Relaxed structures: Fm-3m Pt(110) on P63/mmc AgCoO2(10-10)

3 cells of Pt(110) on 1 of AgCoO2(10-10), with [1-10] along [1-210]; the film is strained by +3.7% and +2.5% in the plane and −2.7% along its normal. The learned potential PET-MAD placed the film on the substrate, for up to three pairs of terminations. DFT then relaxed up to 6 Å on each side of the interface, with the rest of the substrate held and the rest of the film rigid, and the same atoms of each slab alone.

The interface (18 Ag, 18 Co, 36 O and 27 Pt atoms), relaxed in r2SCAN+rVV10:
99
Lattice="2.8529 0 0 0 12.2422 0 0 0 48" pbc="T T F"
Ag 1.428 3.066 7.107
O 1.424 0.986 7.192
O 1.43 5.143 7.193
Co 2.851 0.126 7.984
Co 0.004 6.002 7.985
O 1.431 7.076 8.733
Ag 1.428 9.185 8.698
O 1.425 11.293 8.731
O 2.852 0.925 9.636
Ag 0.001 3.063 9.574
O 0.003 5.202 9.633
Co 1.428 6.153 10.424
Co 1.425 12.213 10.424
O 0.003 7.086 11.245
Ag 0.002 9.183 11.208
O 0.001 11.277 11.244
Ag 1.427 3.061 12.046
O 1.427 0.945 12.057
O 1.428 5.177 12.056
Co 0 0 12.882
Co 0 6.121 12.882
O 1.427 7.08 13.706
Ag 1.427 9.182 13.706
O 1.427 11.283 13.706
O 0 0.959 14.529
Ag 0 3.061 14.529
O 0 5.162 14.529
Co 1.427 0 15.353
Co 1.427 6.121 15.353
O 0 7.08 16.176
Ag 0 9.182 16.176
O 0 11.283 16.176
O 1.427 0.959 17
Ag 1.427 3.061 17
O 1.427 5.162 17
Co 0 0 17.824
Co 0 6.121 17.824
O 1.427 7.08 18.647
Ag 1.427 9.182 18.647
O 1.427 11.283 18.647
O 0 0.959 19.471
Ag 0 3.061 19.471
O 0 5.162 19.471
Co 1.427 0 20.294
Co 1.427 6.121 20.294
O 0 7.08 21.118
Ag 0 9.182 21.118
O 0 11.283 21.118
O 1.427 0.959 21.941
Ag 1.427 3.061 21.941
O 1.427 5.162 21.941
Co 0 0 22.765
Co 0 6.121 22.765
O 1.426 7.076 23.582
Ag 1.426 9.182 23.625
O 1.427 11.287 23.582
O 2.853 0.967 24.398
O 0 5.154 24.399
Ag 0 3.06 24.529
Co 1.426 0.023 25.205
Co 1.426 6.098 25.205
O 2.852 7.045 26.014
O 2.852 11.319 26.014
Ag 2.852 9.182 26.159
O 1.425 0.99 26.854
O 1.426 5.131 26.854
Ag 1.429 3.06 27.244
Co 2.852 0.004 27.61
Co 2.852 6.117 27.61
O 1.425 7.084 28.271
O 1.425 11.279 28.272
Ag 1.423 9.181 28.76
Pt 1.423 3.046 30.112
Pt 1.4 6.907 30.291
Pt 1.401 11.449 30.291
Pt 2.794 9.162 31.443
Pt 2.822 1.156 31.471
Pt 2.823 4.94 31.456
Pt 1.321 7.102 32.83
Pt 1.326 11.206 32.826
Pt 1.364 3.047 32.892
Pt 2.763 0.986 34.214
Pt 2.762 5.1 34.212
Pt 2.752 9.164 34.204
Pt 1.346 3.05 35.561
Pt 1.346 7.13 35.561
Pt 1.346 11.211 35.561
Pt 2.777 1.012 36.887
Pt 2.777 5.092 36.887
Pt 2.777 9.173 36.887
Pt 1.353 3.054 38.202
Pt 1.353 7.134 38.202
Pt 1.353 11.215 38.202
Pt 2.786 1.012 39.727
Pt 2.786 5.092 39.727
Pt 2.786 9.173 39.727
Pt 1.363 3.052 40.791
Pt 1.363 7.133 40.791
Pt 1.363 11.213 40.791

The slab of P63/mmc AgCoO2(10-10) alone (18 Ag, 18 Co and 36 O atoms), relaxed in r2SCAN+rVV10:
72
Lattice="2.8529 0 0 0 12.2422 0 0 0 34.56" pbc="T T F"
Ag 1.428 3.066 6.566
O 1.424 0.986 6.651
O 1.43 5.143 6.651
Co 2.851 0.126 7.443
Co 0.004 6.002 7.443
O 1.431 7.076 8.191
Ag 1.428 9.185 8.156
O 1.425 11.293 8.19
Ag 0.001 3.063 9.032
O 2.852 0.925 9.095
O 0.003 5.202 9.091
Co 1.428 6.153 9.882
Co 1.425 12.213 9.882
O 0.003 7.086 10.704
Ag 0.002 9.183 10.666
O 0.001 11.277 10.702
O 1.427 0.945 11.515
Ag 1.427 3.061 11.504
O 1.428 5.177 11.514
Co 0 0 12.341
Co 0 6.121 12.341
O 1.427 7.08 13.164
Ag 1.427 9.182 13.164
O 1.427 11.283 13.164
O 0 0.959 13.988
Ag 0 3.061 13.988
O 0 5.162 13.988
Co 1.427 0 14.811
Co 1.427 6.121 14.811
O 0 7.08 15.635
Ag 0 9.182 15.635
O 0 11.283 15.635
O 1.427 0.959 16.459
Ag 1.427 3.061 16.459
O 1.427 5.162 16.459
Co 0 0 17.282
Co 0 6.121 17.282
O 1.427 7.08 18.106
Ag 1.427 9.182 18.106
O 1.427 11.283 18.106
O 0 0.959 18.929
Ag 0 3.061 18.929
O 0 5.162 18.929
Co 1.427 0 19.753
Co 1.427 6.121 19.753
O 0 7.08 20.576
Ag 0 9.182 20.576
O 0 11.283 20.576
O 1.427 0.959 21.4
Ag 1.427 3.061 21.4
O 1.427 5.162 21.4
Co 0 0 22.224
Co 0 6.121 22.224
O 1.426 7.069 23.049
O 1.427 11.294 23.049
Ag 1.427 9.181 23.072
O 0.001 0.97 23.859
Ag 0 3.061 23.886
O 0 5.153 23.86
Co 1.427 0.027 24.682
Co 1.426 6.095 24.683
O 2.853 7.049 25.47
O 0.001 11.316 25.47
Ag 0.001 9.182 25.57
O 1.428 0.958 26.371
Ag 1.427 3.061 26.389
O 1.426 5.165 26.372
Co 2.853 6.237 27.108
Co 0.002 12.127 27.106
O 1.426 7.11 27.891
O 1.428 11.255 27.89
Ag 1.428 9.182 28.022

The strained slab of Fm-3m Pt(110) alone (27 Pt atoms), relaxed in r2SCAN+rVV10:
27
Lattice="2.8529 0 0 0 12.2422 0 0 0 24" pbc="T T F"
Pt 1.849 3.052 6.809
Pt 1.849 7.132 6.809
Pt 1.849 11.213 6.809
Pt 0.362 1.011 7.79
Pt 0.362 5.092 7.79
Pt 0.362 9.173 7.79
Pt 1.35 3.051 9.373
Pt 1.35 7.132 9.373
Pt 1.35 11.213 9.373
Pt 2.734 1.011 10.6
Pt 2.734 5.092 10.6
Pt 2.734 9.173 10.6
Pt 1.326 3.053 11.998
Pt 1.326 7.134 11.998
Pt 1.326 11.215 11.998
Pt 2.756 1.015 13.324
Pt 2.756 5.096 13.324
Pt 2.756 9.177 13.324
Pt 1.332 3.057 14.639
Pt 1.332 7.138 14.639
Pt 1.332 11.219 14.639
Pt 2.765 1.015 16.164
Pt 2.765 5.096 16.164
Pt 2.765 9.177 16.164
Pt 1.342 3.056 17.228
Pt 1.342 7.136 17.228
Pt 1.342 11.217 17.228
